Relaxed structures from a DFT study of these cases:
- tetrakis(dimethylamido)hafnium adsorbed on a full inhibitor layer of trimethylamine (bound by NMe3 → C3H8N* + ½ H2; 3.2 per nm²) on bare Ru(0001)
- the reaction Hf(NMe2)4 → C8H23HfN4* + H* (by C-H scission; Hf(NMe2)4 = tetrakis(dimethylamido)hafnium) at a full inhibitor layer of trimethylamine (bound by NMe3 → C3H8N* + ½ H2; 3.2 per nm²) on bare Ru(0001)
- the reaction [C3H8N]* + Hf(NMe2)4 → NMe2* + [C3H8N]Hf(NMe2)3* (Hf(NMe2)4 = tetrakis(dimethylamido)hafnium) at a full inhibitor layer of trimethylamine (bound by NMe3 → C3H8N* + ½ H2; 3.2 per nm²) on bare Ru(0001)
- tetrakis(dimethylamido)hafnium adsorbed on a full inhibitor layer of trimethylamine (bound by NMe3 → C3H8N* + ½ H2; 3.2 per nm²), less one molecule per cell, on bare Ru(0001)
- the reaction Hf(NMe2)4 → Hf(NMe2)3* + NMe2* (Hf(NMe2)4 = tetrakis(dimethylamido)hafnium) at a full inhibitor layer of trimethylamine (bound by NMe3 → C3H8N* + ½ H2; 3.2 per nm²), less one molecule per cell, on bare Ru(0001)
- the reaction Hf(NMe2)4 → C8H23HfN4* + H* (by C-H scission; Hf(NMe2)4 = tetrakis(dimethylamido)hafnium) at a full inhibitor layer of trimethylamine (bound by NMe3 → C3H8N* + ½ H2; 3.2 per nm²), less one molecule per cell, on bare Ru(0001)
- the reaction [C3H8N]* + Hf(NMe2)4 → NMe2* + [C3H8N]Hf(NMe2)3* (Hf(NMe2)4 = tetrakis(dimethylamido)hafnium) at a full inhibitor layer of trimethylamine (bound by NMe3 → C3H8N* + ½ H2; 3.2 per nm²), less one molecule per cell, on bare Ru(0001)

They can include metastable forms and reference structures, such as a clean host or a free molecule. Learned potentials proposed many of the starting structures, and made any amorphous part.

A slab (C23H64HfN9Ru100), relaxed in r2SCAN+rVV10 with the first 50 atoms held:
197
Lattice="13.485 0 0 -6.7425 11.6784 0 0 0 30" pbc="T T F"
Ru 0 1.557 6
Ru 2.697 1.557 6
Ru 5.394 1.557 6
Ru 8.091 1.557 6
Ru 10.788 1.557 6
Ru -1.349 3.893 6
Ru 1.348 3.893 6
Ru 4.045 3.893 6
Ru 6.742 3.893 6
Ru 9.439 3.893 6
Ru -2.697 6.229 6
Ru 0 6.229 6
Ru 2.697 6.229 6
Ru 5.394 6.229 6
Ru 8.091 6.229 6
Ru -4.046 8.564 6
Ru -1.349 8.564 6
Ru 1.348 8.564 6
Ru 4.045 8.564 6
Ru 6.742 8.564 6
Ru -5.394 10.9 6
Ru -2.697 10.9 6
Ru 0 10.9 6
Ru 2.697 10.9 6
Ru 5.394 10.9 6
Ru 1.348 0.779 8.126
Ru 4.045 0.779 8.126
Ru 6.742 0.779 8.126
Ru 9.439 0.779 8.126
Ru 12.136 0.779 8.126
Ru 0 3.114 8.126
Ru 2.697 3.114 8.126
Ru 5.394 3.114 8.126
Ru 8.091 3.114 8.126
Ru 10.788 3.114 8.126
Ru -1.349 5.45 8.126
Ru 1.348 5.45 8.126
Ru 4.045 5.45 8.126
Ru 6.742 5.45 8.126
Ru 9.439 5.45 8.126
Ru -2.697 7.786 8.126
Ru 0 7.786 8.126
Ru 2.697 7.786 8.126
Ru 5.394 7.786 8.126
Ru 8.091 7.786 8.126
Ru -4.046 10.121 8.126
Ru -1.349 10.121 8.126
Ru 1.348 10.121 8.126
Ru 4.045 10.121 8.126
Ru 6.742 10.121 8.126
Ru 0.006 1.55 10.243
Ru 2.699 1.56 10.23
Ru 5.395 1.552 10.231
Ru 8.101 1.564 10.241
Ru -1.36 3.898 10.234
Ru 4.045 3.882 10.238
Ru 6.752 3.894 10.225
Ru 9.446 3.889 10.233
Ru -2.703 6.236 10.233
Ru 0.004 6.218 10.233
Ru 10.775 1.551 10.258
Ru 1.356 3.894 10.262
Ru 2.685 6.218 10.265
Ru 5.394 6.237 10.253
Ru 8.091 6.237 10.252
Ru -4.063 8.567 10.252
Ru -1.359 8.568 10.252
Ru 1.358 8.553 10.255
Ru 4.045 8.552 10.263
Ru 6.747 8.565 10.286
Ru -5.399 10.897 10.255
Ru -2.705 10.899 10.255
Ru 0 10.905 10.264
Ru 2.703 10.905 10.257
Ru 5.388 10.887 10.281
Ru 4.023 0.738 12.277
Ru 1.292 0.79 12.332
Ru 6.736 0.799 12.313
Ru 12.16 0.804 12.308
Ru -0.021 3.12 12.254
Ru 8.07 3.071 12.33
Ru 10.799 3.126 12.266
Ru 5.361 3.168 12.294
Ru 4.046 5.428 12.304
Ru 9.463 5.423 12.285
Ru -1.315 5.475 12.339
Ru 6.755 5.464 12.266
Ru -2.69 7.822 12.271
Ru -0.032 7.825 12.28
Ru 5.408 7.758 12.302
Ru -4.008 10.119 12.293
Ru -1.361 10.124 12.297
Ru 1.302 10.111 12.276
Ru 4.042 10.081 12.328
Ru 9.433 0.788 12.371
Ru 2.702 3.083 12.361
Ru 1.263 5.467 12.367
Ru 8.107 7.745 12.439
Ru 2.718 7.832 12.354
Ru 6.765 10.11 12.377
C 0.148 0.622 14.118
H 12.507 0.904 14.144
C 4.637 3.882 14.145
N -0.15 5.541 14.11
H 6.883 1.304 14.208
C 7.758 2.042 14.161
H 9.109 4.88 14.202
H 4.342 4.977 14.221
H 0.042 7.686 14.336
C 2.77 8.757 14.271
H 3.572 9.598 14.256
H 4.436 1.281 14.423
H 1.83 9.319 14.419
N 3.419 3.135 14.523
N 8.95 1.243 14.551
H 10.255 2.891 14.564
H -0.227 3.468 14.566
H 6.855 5.333 14.62
C 8.328 7.648 14.626
H 4.558 6.962 14.666
H -4.442 10.84 14.691
N 6.941 10.934 14.679
H -3.106 6.064 14.766
H -4.21 8.213 14.791
H 0.514 1.349 14.869
H 5.394 3.795 14.947
C -0.148 6.757 14.914
H 7.473 2.736 14.976
C -0.435 4.443 15.03
H 7.473 8.218 15.011
H -2.284 9.379 15.009
H 1.068 11.221 15.001
C 3.787 1.848 15.111
H 2.294 4.813 15.086
C 9.482 5.512 15.058
H 4.902 10.823 15.12
C 9.944 2.074 15.227
H 2.892 1.275 15.327
H -1.491 4.446 15.331
H -1.114 6.909 15.424
C -5.283 10.784 15.392
C 8.577 0.162 15.471
H 10.818 1.474 15.479
C 2.635 3.87 15.519
N 8.426 6.423 15.485
N 2.928 7.959 15.467
C 7.161 5.707 15.614
C 4.205 7.327 15.638
C 5.856 10.724 15.639
H 0.655 6.72 15.665
H 2.708 11.23 15.691
H 1.78 3.265 15.812
H 0.167 4.529 15.945
H 9.714 4.81 15.86
H -5.271 9.837 15.92
H 4.363 2.01 16.039
H 6.392 6.376 15.991
H 4.968 8.019 16.038
C -2.044 9.723 16.021
H -2.179 10.815 16.037
H 9.514 2.5 16.149
H 5.93 9.725 16.071
H -5.179 11.582 16.148
H -0.974 9.524 16.189
H 7.289 4.855 16.287
H 4.124 6.482 16.333
H 8.18 0.586 16.407
H 3.255 4.067 16.408
H 5.913 11.468 16.452
H 1.49 9.015 16.561
C 2.487 8.587 16.695
N -2.863 9.072 17.019
H 3.166 9.393 17.034
Hf -4.297 7.669 17.132
H 2.438 7.838 17.491
H -1.508 5.186 17.92
H -1.392 6.949 17.994
H 9.796 4.11 18.217
N -3.347 6.199 18.168
N 7.61 8.334 18.231
H 6.661 6.449 18.322
C -1.921 6.086 18.401
C -2.543 9.527 18.363
H -5.264 10.342 18.384
H 8.364 5.109 18.507
H 5.577 7.827 18.497
H -2.731 10.603 18.483
H -1.489 9.339 18.612
H 6.482 10.087 18.562
C 9.441 5.042 18.687
C 6.58 7.453 18.748
C 7.47 9.664 18.792
H -3.148 9.001 19.116
H -1.693 6.013 19.476
H 9.583 4.931 19.772
H 6.636 7.356 19.842
H 7.575 9.654 19.888

A slab (C15H40N5Ru100), relaxed in r2SCAN+rVV10 with the first 50 atoms held:
160
Lattice="13.485 0 0 -6.7425 11.6784 0 0 0 25" pbc="T T F"
Ru 0 1.557 6
Ru 2.697 1.557 6
Ru 5.394 1.557 6
Ru 8.091 1.557 6
Ru 10.788 1.557 6
Ru -1.349 3.893 6
Ru 1.348 3.893 6
Ru 4.045 3.893 6
Ru 6.742 3.893 6
Ru 9.439 3.893 6
Ru -2.697 6.229 6
Ru 0 6.229 6
Ru 2.697 6.229 6
Ru 5.394 6.229 6
Ru 8.091 6.229 6
Ru -4.046 8.564 6
Ru -1.349 8.564 6
Ru 1.348 8.564 6
Ru 4.045 8.564 6
Ru 6.742 8.564 6
Ru -5.394 10.9 6
Ru -2.697 10.9 6
Ru 0 10.9 6
Ru 2.697 10.9 6
Ru 5.394 10.9 6
Ru 1.348 0.779 8.126
Ru 4.045 0.779 8.126
Ru 6.742 0.779 8.126
Ru 9.439 0.779 8.126
Ru 12.136 0.779 8.126
Ru 0 3.114 8.126
Ru 2.697 3.114 8.126
Ru 5.394 3.114 8.126
Ru 8.091 3.114 8.126
Ru 10.788 3.114 8.126
Ru -1.349 5.45 8.126
Ru 1.348 5.45 8.126
Ru 4.045 5.45 8.126
Ru 6.742 5.45 8.126
Ru 9.439 5.45 8.126
Ru -2.697 7.786 8.126
Ru 0 7.786 8.126
Ru 2.697 7.786 8.126
Ru 5.394 7.786 8.126
Ru 8.091 7.786 8.126
Ru -4.046 10.121 8.126
Ru -1.349 10.121 8.126
Ru 1.348 10.121 8.126
Ru 4.045 10.121 8.126
Ru 6.742 10.121 8.126
Ru 0.006 1.555 10.236
Ru 2.7 1.556 10.226
Ru 5.395 1.553 10.236
Ru 8.1 1.562 10.249
Ru -1.351 3.888 10.245
Ru 4.046 3.884 10.234
Ru 6.746 3.886 10.231
Ru 9.447 3.894 10.232
Ru -2.697 6.234 10.242
Ru 0.002 6.231 10.248
Ru -4.061 8.563 10.249
Ru 1.343 8.558 10.243
Ru 5.395 10.886 10.245
Ru 10.774 1.548 10.267
Ru 1.342 3.883 10.252
Ru 2.692 6.221 10.256
Ru 5.39 6.236 10.251
Ru 8.101 6.239 10.259
Ru -1.345 8.564 10.259
Ru 4.05 8.572 10.254
Ru 6.745 8.568 10.273
Ru -5.395 10.899 10.254
Ru -2.699 10.894 10.263
Ru -0.012 10.902 10.271
Ru 2.714 10.906 10.266
Ru 4.031 0.737 12.281
Ru 1.283 0.792 12.328
Ru 6.729 0.802 12.319
Ru 12.16 0.791 12.306
Ru 2.68 3.089 12.336
Ru 8.065 3.079 12.319
Ru 10.811 3.135 12.277
Ru -0.034 3.157 12.287
Ru 5.338 3.16 12.31
Ru -1.333 5.449 12.293
Ru 1.298 5.444 12.28
Ru 4.05 5.427 12.3
Ru 9.469 5.426 12.293
Ru 6.762 5.457 12.276
Ru 2.686 7.744 12.33
Ru -2.67 7.798 12.289
Ru -0.041 7.765 12.297
Ru 5.399 7.777 12.287
Ru -4.012 10.121 12.292
Ru -1.374 10.113 12.308
Ru 1.351 10.118 12.302
Ru 9.425 0.802 12.383
Ru 8.105 7.746 12.374
Ru 3.974 10.071 12.366
Ru 6.762 10.106 12.378
C 0.151 0.573 14.118
H 12.5 0.816 14.148
C 4.536 3.941 14.135
C 2.788 9.633 14.115
H 6.854 1.36 14.204
C 7.722 2.109 14.161
H 4.291 5.057 14.201
H 1.703 10.003 14.171
H 7.051 5.203 14.374
H 9.534 5.209 14.361
H 10.198 3.004 14.514
N 3.279 3.23 14.474
N 2.7 8.198 14.487
H 4.276 1.372 14.558
C 8.235 7.698 14.588
N 8.896 1.343 14.652
H 4.78 8.017 14.665
H -4.379 10.869 14.68
N 6.993 10.875 14.653
H 2.14 4.953 14.805
H 0.61 8.237 14.754
H -4.355 8.29 14.774
H 7.339 8.269 14.831
H 0.489 1.307 14.873
H 7.393 2.835 14.928
H 3.217 10.209 14.942
H 5.272 3.842 14.952
H 4.967 10.743 15.114
C 3.589 1.979 15.167
C 9.905 2.23 15.235
C 3.878 7.785 15.245
H 2.674 1.424 15.339
C 2.38 4.022 15.325
C 9.493 5.799 15.332
H -3.12 6.451 15.345
C 1.504 7.91 15.294
C 7.123 5.725 15.382
N 8.284 6.544 15.423
H 3.835 6.714 15.436
C -5.221 10.745 15.373
H 0.966 11.426 15.359
H 10.786 1.653 15.514
H 1.451 3.473 15.484
H 6.219 6.317 15.517
H 1.425 6.839 15.474
C 5.921 10.61 15.618
C 8.446 0.455 15.737
H -5.16 9.778 15.861
H 5.999 9.588 15.989
H 4.084 2.194 16.127
H 9.497 2.731 16.127
H 7.173 4.936 16.136
H 9.558 5.054 16.128
H -5.162 11.526 16.146
H 3.919 8.326 16.203
H 2.548 11.598 16.171
H 2.86 4.239 16.292
H 1.564 8.445 16.254
H 7.979 1.063 16.526
H 5.994 11.305 16.469

A slab (C20H56HfN8Ru100), relaxed in r2SCAN+rVV10 with the first 50 atoms held:
185
Lattice="13.485 0 0 -6.7425 11.6784 0 0 0 27.5" pbc="T T F"
Ru 0 1.557 6
Ru 2.697 1.557 6
Ru 5.394 1.557 6
Ru 8.091 1.557 6
Ru 10.788 1.557 6
Ru -1.349 3.893 6
Ru 1.348 3.893 6
Ru 4.045 3.893 6
Ru 6.742 3.893 6
Ru 9.439 3.893 6
Ru -2.697 6.229 6
Ru 0 6.229 6
Ru 2.697 6.229 6
Ru 5.394 6.229 6
Ru 8.091 6.229 6
Ru -4.046 8.564 6
Ru -1.349 8.564 6
Ru 1.348 8.564 6
Ru 4.045 8.564 6
Ru 6.742 8.564 6
Ru -5.394 10.9 6
Ru -2.697 10.9 6
Ru 0 10.9 6
Ru 2.697 10.9 6
Ru 5.394 10.9 6
Ru 1.348 0.779 8.126
Ru 4.045 0.779 8.126
Ru 6.742 0.779 8.126
Ru 9.439 0.779 8.126
Ru 12.136 0.779 8.126
Ru 0 3.114 8.126
Ru 2.697 3.114 8.126
Ru 5.394 3.114 8.126
Ru 8.091 3.114 8.126
Ru 10.788 3.114 8.126
Ru -1.349 5.45 8.126
Ru 1.348 5.45 8.126
Ru 4.045 5.45 8.126
Ru 6.742 5.45 8.126
Ru 9.439 5.45 8.126
Ru -2.697 7.786 8.126
Ru 0 7.786 8.126
Ru 2.697 7.786 8.126
Ru 5.394 7.786 8.126
Ru 8.091 7.786 8.126
Ru -4.046 10.121 8.126
Ru -1.349 10.121 8.126
Ru 1.348 10.121 8.126
Ru 4.045 10.121 8.126
Ru 6.742 10.121 8.126
Ru 8.083 1.543 10.239
Ru -0.015 1.555 10.242
Ru 5.397 1.552 10.232
Ru 10.78 1.559 10.243
Ru 4.043 3.885 10.239
Ru 6.739 3.893 10.239
Ru -2.697 6.239 10.249
Ru 8.095 6.224 10.246
Ru -4.031 8.568 10.246
Ru -1.338 8.566 10.238
Ru -5.394 10.891 10.246
Ru -0.004 10.901 10.237
Ru 5.392 10.906 10.248
Ru 2.698 1.566 10.259
Ru -1.36 3.885 10.255
Ru 1.349 3.891 10.253
Ru 9.439 3.894 10.266
Ru 0 6.239 10.259
Ru 2.694 6.236 10.254
Ru 5.396 6.238 10.255
Ru 1.35 8.558 10.262
Ru 4.046 8.561 10.253
Ru 6.736 8.562 10.268
Ru -2.694 10.89 10.254
Ru 2.702 10.901 10.252
Ru 4.062 0.738 12.282
Ru 1.33 0.795 12.301
Ru 8.071 3.095 12.308
Ru 10.831 3.113 12.29
Ru -0.029 3.161 12.292
Ru 5.339 3.175 12.328
Ru -1.318 5.431 12.288
Ru 9.464 5.431 12.349
Ru 1.318 5.465 12.288
Ru 4.056 5.455 12.327
Ru 6.747 5.477 12.273
Ru -0.003 7.788 12.318
Ru 2.703 7.804 12.312
Ru 5.373 7.77 12.297
Ru 8.111 7.793 12.313
Ru -1.354 10.139 12.303
Ru 1.343 10.091 12.285
Ru 4.028 10.099 12.285
Ru 6.729 10.108 12.337
Ru -4 10.159 12.289
Ru 6.746 0.817 12.355
Ru 9.447 0.751 12.351
Ru 12.202 0.782 12.369
Ru 2.686 3.112 12.356
Ru -2.752 7.8 12.369
C 7.587 1.659 14.133
C -0.155 0.403 14.16
H 0.928 0.765 14.219
H 7.862 2.778 14.186
C 4.536 3.974 14.156
H 4.298 5.092 14.241
C -3.89 7.408 14.157
H 8.502 7.742 14.219
N 8.828 0.924 14.492
N 3.272 3.266 14.497
N 9.574 5.963 14.508
N 6.643 10.633 14.499
H 4.254 1.405 14.588
H -1.814 5.913 14.626
H 0.379 7.885 14.602
H 4.556 10.514 14.596
H 1.064 10.752 14.572
H 9.995 2.628 14.836
H 2.173 5.017 14.839
H 7.497 5.873 14.834
H -4.762 10.538 14.806
H 6.846 1.609 14.95
H 12.876 0.989 14.977
H 5.286 3.865 14.96
H -3.445 8.009 14.968
C 3.57 2.013 15.196
C -2.682 5.596 15.216
H 2.763 8.388 15.176
C 5.426 10.202 15.187
C 1.738 11.359 15.192
C 2.374 4.068 15.341
H 5.418 9.116 15.278
C -5.687 10.304 15.346
H -1.221 11.33 15.344
H 2.652 1.455 15.371
C 9.718 1.708 15.358
H 10.85 4.518 15.36
C 8.424 5.612 15.355
H 2.637 10.788 15.413
H 1.429 3.536 15.471
H 10.625 1.138 15.559
H 8.429 4.539 15.552
H 0.556 6.395 15.551
C 0.314 7.465 15.636
H 7.784 9.241 15.584
H -1.528 9.621 15.594
H -0.737 7.539 15.941
C -1.63 10.605 16.065
H 1.203 11.593 16.125
H 4.059 2.229 16.157
H -2.648 6.105 16.192
H 2.91 6.995 16.25
C 2.569 8.041 16.208
H 5.364 10.668 16.185
H -2.708 10.814 16.156
H 9.212 1.949 16.306
H 2.839 4.258 16.319
H 8.478 6.16 16.307
H -5.725 10.885 16.279
N 1.174 8.169 16.555
H 3.192 8.626 16.891
H 6.085 1.077 17.318
N -0.964 10.659 17.351
C 5.656 0.286 17.958
Hf 0.102 9.064 18.043
H 2.253 10.826 18.047
H 4.601 0.556 18.128
H -1.429 5.664 18.263
H -3.285 7.275 18.372
H 0.207 6.207 18.667
N -1.253 7.72 18.761
H 6.17 0.316 18.921
C -0.851 6.336 18.918
H -2.949 8.944 18.873
C -2.661 7.903 19.03
C 2.327 10.625 19.125
H 3.342 10.245 19.313
N 1.307 9.685 19.545
H 2.233 11.594 19.638
H -0.992 5.985 19.951
H -2.917 7.63 20.065
C 1.378 9.385 20.955
H 0.593 8.678 21.229
H 2.348 8.943 21.228
H 1.251 10.289 21.568

A slab (C20H56HfN8Ru100), relaxed in r2SCAN+rVV10 with the first 50 atoms held:
185
Lattice="13.485 0 0 -6.7425 11.6784 0 0 0 27.5" pbc="T T F"
Ru 0 1.557 6
Ru 2.697 1.557 6
Ru 5.394 1.557 6
Ru 8.091 1.557 6
Ru 10.788 1.557 6
Ru -1.349 3.893 6
Ru 1.348 3.893 6
Ru 4.045 3.893 6
Ru 6.742 3.893 6
Ru 9.439 3.893 6
Ru -2.697 6.229 6
Ru 0 6.229 6
Ru 2.697 6.229 6
Ru 5.394 6.229 6
Ru 8.091 6.229 6
Ru -4.046 8.564 6
Ru -1.349 8.564 6
Ru 1.348 8.564 6
Ru 4.045 8.564 6
Ru 6.742 8.564 6
Ru -5.394 10.9 6
Ru -2.697 10.9 6
Ru 0 10.9 6
Ru 2.697 10.9 6
Ru 5.394 10.9 6
Ru 1.348 0.779 8.126
Ru 4.045 0.779 8.126
Ru 6.742 0.779 8.126
Ru 9.439 0.779 8.126
Ru 12.136 0.779 8.126
Ru 0 3.114 8.126
Ru 2.697 3.114 8.126
Ru 5.394 3.114 8.126
Ru 8.091 3.114 8.126
Ru 10.788 3.114 8.126
Ru -1.349 5.45 8.126
Ru 1.348 5.45 8.126
Ru 4.045 5.45 8.126
Ru 6.742 5.45 8.126
Ru 9.439 5.45 8.126
Ru -2.697 7.786 8.126
Ru 0 7.786 8.126
Ru 2.697 7.786 8.126
Ru 5.394 7.786 8.126
Ru 8.091 7.786 8.126
Ru -4.046 10.121 8.126
Ru -1.349 10.121 8.126
Ru 1.348 10.121 8.126
Ru 4.045 10.121 8.126
Ru 6.742 10.121 8.126
Ru 8.084 1.542 10.239
Ru -0.015 1.555 10.241
Ru 5.397 1.551 10.231
Ru 10.78 1.559 10.243
Ru 4.043 3.885 10.239
Ru 6.739 3.893 10.24
Ru -2.697 6.239 10.249
Ru 8.095 6.224 10.247
Ru -4.032 8.568 10.245
Ru -1.337 8.565 10.237
Ru -5.394 10.89 10.246
Ru -0.004 10.902 10.238
Ru 5.393 10.906 10.248
Ru 2.699 1.566 10.26
Ru -1.36 3.885 10.254
Ru 1.349 3.89 10.253
Ru 9.439 3.894 10.266
Ru 0 6.24 10.259
Ru 2.695 6.237 10.255
Ru 5.396 6.238 10.254
Ru 1.35 8.556 10.263
Ru 4.046 8.561 10.252
Ru 6.736 8.562 10.269
Ru -2.694 10.891 10.254
Ru 2.702 10.901 10.252
Ru 4.063 0.738 12.281
Ru 1.33 0.795 12.3
Ru 8.071 3.094 12.308
Ru 10.831 3.113 12.29
Ru -0.029 3.162 12.292
Ru 5.338 3.174 12.329
Ru -1.317 5.431 12.288
Ru 9.466 5.432 12.35
Ru 1.317 5.465 12.288
Ru 4.058 5.456 12.325
Ru 6.748 5.477 12.273
Ru -0.004 7.789 12.315
Ru 2.701 7.805 12.313
Ru 5.372 7.771 12.297
Ru 8.113 7.791 12.313
Ru -1.353 10.137 12.303
Ru 1.343 10.088 12.285
Ru 4.029 10.098 12.284
Ru 6.728 10.109 12.337
Ru -4 10.159 12.289
Ru 6.746 0.818 12.354
Ru 9.447 0.753 12.35
Ru 12.203 0.782 12.368
Ru 2.686 3.114 12.354
Ru -2.751 7.801 12.368
C 7.586 1.655 14.132
C -0.155 0.404 14.159
H 0.929 0.763 14.217
H 7.863 2.775 14.184
C 4.535 3.979 14.154
H 4.303 5.098 14.237
C -3.889 7.41 14.156
H 8.502 7.739 14.218
N 8.827 0.92 14.49
N 3.267 3.279 14.494
N 9.583 5.965 14.508
N 6.64 10.635 14.499
H 4.233 1.411 14.599
H -1.803 5.921 14.621
H 4.551 10.519 14.591
H 1.072 10.742 14.559
H 0.446 7.792 14.667
H 9.99 2.626 14.841
H 2.184 5.044 14.826
H 7.507 5.869 14.842
H -4.767 10.541 14.812
H 12.879 0.993 14.977
H 6.846 1.608 14.95
H 5.283 3.868 14.96
H -3.446 8.015 14.967
C 3.556 2.029 15.203
C -2.669 5.606 15.215
C 5.42 10.208 15.186
C 1.738 11.353 15.186
C 2.368 4.092 15.328
H 2.798 8.317 15.255
H 5.409 9.122 15.281
C -5.692 10.302 15.347
H -1.227 11.321 15.306
H 2.633 1.48 15.384
C 9.716 1.703 15.359
H 1.416 3.571 15.446
H 10.864 4.529 15.368
C 8.437 5.61 15.359
H 2.637 10.784 15.413
H 10.624 1.134 15.556
H 8.446 4.536 15.553
H 7.778 9.238 15.579
H -1.517 9.611 15.573
H 0.559 6.357 15.706
C 0.342 7.437 15.719
H -0.715 7.55 15.989
C -1.632 10.598 16.033
H -2.712 10.799 16.118
H 1.193 11.582 16.114
H 4.048 2.25 16.161
H -2.633 6.124 16.186
H 5.357 10.678 16.181
H 9.21 1.939 16.308
H 2.823 4.276 16.313
H 8.493 6.155 16.313
C 2.591 8.024 16.301
H -5.734 10.878 16.284
H 2.93 6.981 16.402
N 1.193 8.172 16.624
H 3.209 8.641 16.96
H 6.061 1.093 17.271
N -0.973 10.673 17.322
C 5.631 0.305 17.914
H 4.573 0.568 18.07
Hf 0.092 9.103 18.067
H 2.257 10.839 18.052
H -1.462 5.718 18.334
H -3.306 7.347 18.336
H 0.164 6.257 18.787
N -1.285 7.783 18.791
H -2.971 9.024 18.81
H 6.135 0.349 18.882
C -0.902 6.4 18.994
C -2.7 7.984 19.003
C 2.292 10.699 19.141
H 3.299 10.331 19.386
H 8.924 0.017 19.597
N 1.256 9.783 19.577
H -1.086 6.073 20.028
H -2.998 7.738 20.033
C 1.269 9.573 21.005
H 0.479 8.877 21.29
H 2.229 9.16 21.346
H 1.108 10.513 21.554

A slab (C20H56HfN8Ru100), relaxed in r2SCAN+rVV10 with the first 50 atoms held:
185
Lattice="13.485 0 0 -6.7425 11.6784 0 0 0 27.5" pbc="T T F"
Ru 0 1.557 6
Ru 2.697 1.557 6
Ru 5.394 1.557 6
Ru 8.091 1.557 6
Ru 10.788 1.557 6
Ru -1.349 3.893 6
Ru 1.348 3.893 6
Ru 4.045 3.893 6
Ru 6.742 3.893 6
Ru 9.439 3.893 6
Ru -2.697 6.229 6
Ru 0 6.229 6
Ru 2.697 6.229 6
Ru 5.394 6.229 6
Ru 8.091 6.229 6
Ru -4.046 8.564 6
Ru -1.349 8.564 6
Ru 1.348 8.564 6
Ru 4.045 8.564 6
Ru 6.742 8.564 6
Ru -5.394 10.9 6
Ru -2.697 10.9 6
Ru 0 10.9 6
Ru 2.697 10.9 6
Ru 5.394 10.9 6
Ru 1.348 0.779 8.126
Ru 4.045 0.779 8.126
Ru 6.742 0.779 8.126
Ru 9.439 0.779 8.126
Ru 12.136 0.779 8.126
Ru 0 3.114 8.126
Ru 2.697 3.114 8.126
Ru 5.394 3.114 8.126
Ru 8.091 3.114 8.126
Ru 10.788 3.114 8.126
Ru -1.349 5.45 8.126
Ru 1.348 5.45 8.126
Ru 4.045 5.45 8.126
Ru 6.742 5.45 8.126
Ru 9.439 5.45 8.126
Ru -2.697 7.786 8.126
Ru 0 7.786 8.126
Ru 2.697 7.786 8.126
Ru 5.394 7.786 8.126
Ru 8.091 7.786 8.126
Ru -4.046 10.121 8.126
Ru -1.349 10.121 8.126
Ru 1.348 10.121 8.126
Ru 4.045 10.121 8.126
Ru 6.742 10.121 8.126
Ru 5.404 1.548 10.232
Ru 8.085 1.546 10.239
Ru -0.016 1.552 10.237
Ru 10.778 1.559 10.243
Ru 4.045 3.884 10.239
Ru 6.741 3.895 10.23
Ru -2.702 6.24 10.243
Ru 8.095 6.224 10.244
Ru -4.033 8.568 10.244
Ru -1.344 8.571 10.235
Ru 4.043 8.556 10.248
Ru -5.394 10.891 10.242
Ru 0.002 10.902 10.243
Ru 2.7 1.566 10.252
Ru -1.361 3.885 10.252
Ru 1.351 3.889 10.254
Ru 9.442 3.898 10.263
Ru -0.001 6.239 10.251
Ru 2.698 6.233 10.252
Ru 5.391 6.243 10.252
Ru 1.36 8.55 10.267
Ru 6.734 8.564 10.268
Ru -2.693 10.89 10.253
Ru 2.695 10.904 10.252
Ru 5.391 10.909 10.255
Ru 4.064 0.735 12.277
Ru 1.331 0.797 12.293
Ru 2.699 3.089 12.346
Ru 8.069 3.112 12.296
Ru 10.834 3.118 12.286
Ru -0.023 3.163 12.288
Ru 5.35 3.169 12.311
Ru -1.324 5.427 12.279
Ru 1.272 5.421 12.303
Ru 6.742 5.483 12.269
Ru -0.034 7.795 12.309
Ru 5.398 7.776 12.295
Ru 8.105 7.79 12.312
Ru -1.355 10.149 12.296
Ru 1.323 10.118 12.284
Ru 4.044 10.124 12.274
Ru 6.733 10.116 12.335
Ru -4.001 10.156 12.283
Ru 6.761 0.821 12.374
Ru 9.449 0.763 12.368
Ru 12.207 0.79 12.368
Ru 4.093 5.425 12.357
Ru 9.466 5.436 12.354
Ru -2.758 7.801 12.36
Ru 2.681 7.843 12.427
H 2.66 6.202 13.238
C -0.123 0.445 14.15
C 7.595 1.759 14.123
C -3.899 7.432 14.148
H 0.967 0.793 14.201
H 7.824 2.893 14.16
C 4.571 3.888 14.174
H 8.491 7.76 14.215
H 4.323 4.992 14.299
H 0.007 7.403 14.342
N 8.853 1.076 14.526
H 4.368 1.291 14.507
N 3.325 3.135 14.481
N 9.581 5.992 14.518
N 6.654 10.679 14.491
H -1.809 5.968 14.644
C 2.724 8.21 14.586
H 4.567 10.644 14.567
H 10.001 2.82 14.694
H 2.719 9.3 14.695
H 7.507 5.866 14.823
H 3.726 7.844 14.839
H -4.759 10.533 14.828
H 1.101 10.943 14.793
H 6.843 1.706 14.928
H 2.154 4.826 14.928
H -3.451 8.047 14.947
H -0.559 1.042 14.97
H 5.334 3.748 14.959
C 3.663 1.863 15.13
H 0.209 9.006 15.122
C -2.674 5.662 15.242
H 5.377 9.19 15.211
C 5.418 10.275 15.156
H 2.761 1.276 15.291
C 9.754 1.941 15.297
C 0.402 7.935 15.264
H 1.449 3.274 15.391
C 2.378 3.845 15.352
H -2.615 4.592 15.427
C 8.431 5.643 15.365
C -5.697 10.324 15.354
C 1.773 11.597 15.356
H 10.676 1.401 15.516
N 1.774 7.611 15.486
H 8.455 4.578 15.599
H 7.742 9.26 15.59
H 2.675 11.057 15.639
H 4.15 2.061 16.098
H -0.239 7.57 16.08
H 9.275 2.256 16.237
H -2.65 6.204 16.199
H 5.76 6.709 16.166
H 5.362 10.71 16.167
H 8 0.255 16.268
H -0.047 5.042 16.252
H 8.459 6.223 16.3
H -5.736 10.905 16.287
H 2.789 3.953 16.364
H 4.859 8.039 16.915
C 5.256 7.033 17.091
H 5.271 4.329 17.254
C -0.066 4.795 17.319
Hf 2.298 6.869 17.314
H 0.035 3.701 17.403
N 4.191 6.137 17.492
H 0.883 9.564 17.531
H -1.063 5.057 17.709
H 6.022 7.126 17.877
C 4.699 4.89 18.011
N 0.983 5.486 18.033
H 3.88 4.251 18.35
C 1.477 9.626 18.447
H 2.069 10.553 18.395
N 2.321 8.461 18.596
H 5.374 5.055 18.866
H 0.778 9.738 19.292
C 0.949 5.195 19.452
H 1.082 4.12 19.646
C 3.126 8.543 19.794
H 3.746 9.454 19.803
H -0.005 5.496 19.912
H 3.797 7.684 19.868
H 1.748 5.727 19.978
H 2.508 8.569 20.706
